Relaxed structures from a DFT study of interstitial H in amorphous In-Ga-Zn oxide (In:Ga:Zn = 1:1:4)

They can include metastable forms and reference structures, such as a clean host or a free molecule. Learned potentials proposed many of the starting structures, and made any amorphous part.

A periodic cell (Ga12In12O84Zn48), relaxed in r2SCAN:
156
Lattice="12.5209 0 0 0 12.5209 0 0 0 12.5209" pbc="T T T"
O 1.452 7.847 0.082
Zn 11.989 8.063 0.089
O 8.739 9.016 0.19
Zn 7.722 10.628 0.214
Zn 11.181 2.03 0.257
Ga 7.524 7.646 0.266
O 3.054 3.598 0.447
O 5.277 1.023 0.634
In 9.895 5.277 0.603
O 5.887 8.472 0.653
Ga 3.672 1.87 0.757
O 8.496 3.733 0.872
In 2.013 9.596 0.853
O 0.416 2.595 1.112
In 1.09 0.511 1.314
O 0.758 5.306 1.278
O 8.251 6.502 1.55
In 6.733 4.573 1.942
O 12.257 8.592 1.932
In 9.276 0.004 2
O 7.454 11.299 1.993
O 10.95 11.287 1.985
Zn 6.298 0.394 2.107
O 10.482 1.75 2.067
O 1.981 11.171 2.092
Ga 12.412 4.014 2.229
O 5.207 5.877 2.332
Zn 0.597 6.862 2.298
O 2.865 1.323 2.373
O 10.755 4.809 2.508
In 5.204 7.866 2.53
Zn 9.005 2.915 2.684
O 7.873 1.27 2.934
Ga 11.242 9.774 2.901
O 5.223 3.454 3.225
Zn 8.469 7.493 3.193
Zn 3.316 12.023 3.25
O 0.473 0.629 3.477
Zn 7.779 10.205 3.54
O 9.605 9.247 3.601
O 5.067 0.216 3.708
O 8.091 4.381 3.654
O 6.851 8.503 3.656
Zn 1.892 2.151 3.809
Zn 11.446 1.714 3.874
O 0.388 3.357 3.888
Zn 4.479 5.242 4.058
Ga 5.039 2.007 4.249
Zn 9.851 5.242 4.207
O 0.591 6.696 4.168
O 4.23 7.367 4.351
O 12.342 10.087 4.368
Ga 0.626 11.713 4.646
Zn 8.275 0.932 4.891
O 9.894 2.074 4.864
O 9.127 6.934 4.91
O 7.708 11.455 5.004
Zn 0.317 8.339 5.121
O 4.793 10.01 5.07
O 2.451 11.705 5.071
Zn 6.997 4.023 5.227
O 2.725 4.944 5.217
Zn 5.776 11.589 5.226
O 3.364 2.112 5.252
In 0.552 4.942 5.342
Zn 5.704 8.365 5.348
O 6.519 2.086 5.386
Zn 10.022 8.709 5.407
O 11.005 4.839 5.783
Zn 2.896 6.915 5.796
O 5.417 4.97 5.855
Zn 3.142 9.958 5.991
O 12.255 12.443 6.076
O 1.883 8.536 6.211
Zn 9.918 3.283 6.349
Zn 3.243 0.43 6.425
Ga 2.903 3.538 6.405
Zn 8.223 6.368 6.516
O 11.399 8.009 6.469
O 8.261 4.426 6.661
O 5.141 0.133 6.843
O 1.018 3.171 6.789
O 6.665 7.571 6.87
Zn 8.209 11.167 6.905
O 8.216 0.634 6.976
O 9.992 10.331 7.041
Ga 6.51 1.361 7.111
Zn 0.421 1.372 7.329
O 0.849 5.989 7.292
Ga 5.436 6.132 7.273
Ga 11.568 11.313 7.398
In 11.181 6.16 7.472
O 3.904 7.063 7.477
Zn 0.878 8.082 7.905
O 3.502 10.39 7.922
O 2.195 0.71 8.029
O 9.259 6.757 8.141
O 0.31 10.196 8.079
O 6.757 10.585 8.094
O 9.825 2.733 8.208
O 3.272 3.708 8.175
Zn 9.689 0.842 8.292
Zn 10.157 8.712 8.308
O 6.389 2.555 8.415
Zn 7.971 3.63 8.429
O 11.656 0.357 8.533
Zn 6.848 8.657 8.542
Zn 1.904 11.295 8.522
Zn 5.032 11.462 8.487
In 1.21 4.397 8.744
Zn 3.664 8.565 8.712
O 6.122 5.491 8.878
Zn 5.072 3.816 9.014
O 11.61 4.859 9.071
O 11.723 7.822 9.174
O 8.643 9.01 9.55
O 1.939 8.369 9.628
O 9.102 12.076 9.584
Zn 8.313 6.144 9.69
O 5.325 8.527 9.809
Zn 7.762 10.768 9.816
In 2.932 1.712 9.874
O 4.352 0.047 10.018
In 10.502 3.473 10.087
Zn 0.377 9.612 10.069
O 1.061 2.685 10.171
O 8.551 4.274 10.231
Zn 12.397 0.431 10.418
Zn 11.907 6.319 10.429
O 1.269 11.471 10.36
Zn 5.584 6.668 10.469
O 4.355 3.043 10.616
O 1.188 5.502 10.634
O 10.531 1.598 10.953
Zn 2.355 7.056 11.017
Ga 8.971 0.61 11.058
Zn 9.746 8.623 11.11
O 7.428 1.521 11.194
O 7.378 6.801 11.191
Zn 5.806 0.469 11.325
O 3.984 6.071 11.271
O 6.508 11.031 11.292
Zn 3 11.702 11.289
Zn 5.247 9.496 11.545
O 11.495 9.611 11.466
Zn 7.476 3.365 11.688
Ga 4.329 4.401 11.922
O 10.646 6.857 11.86
O 11.272 4.03 12.012
O 2.545 0.906 12.122
In 1.075 3.95 12.078
O 3.571 10.141 12.184
O 12.2 0.19 12.375
O 6.027 4.294 12.513
Zn 11.072 11.145 12.52
O 9.252 11.991 12.473
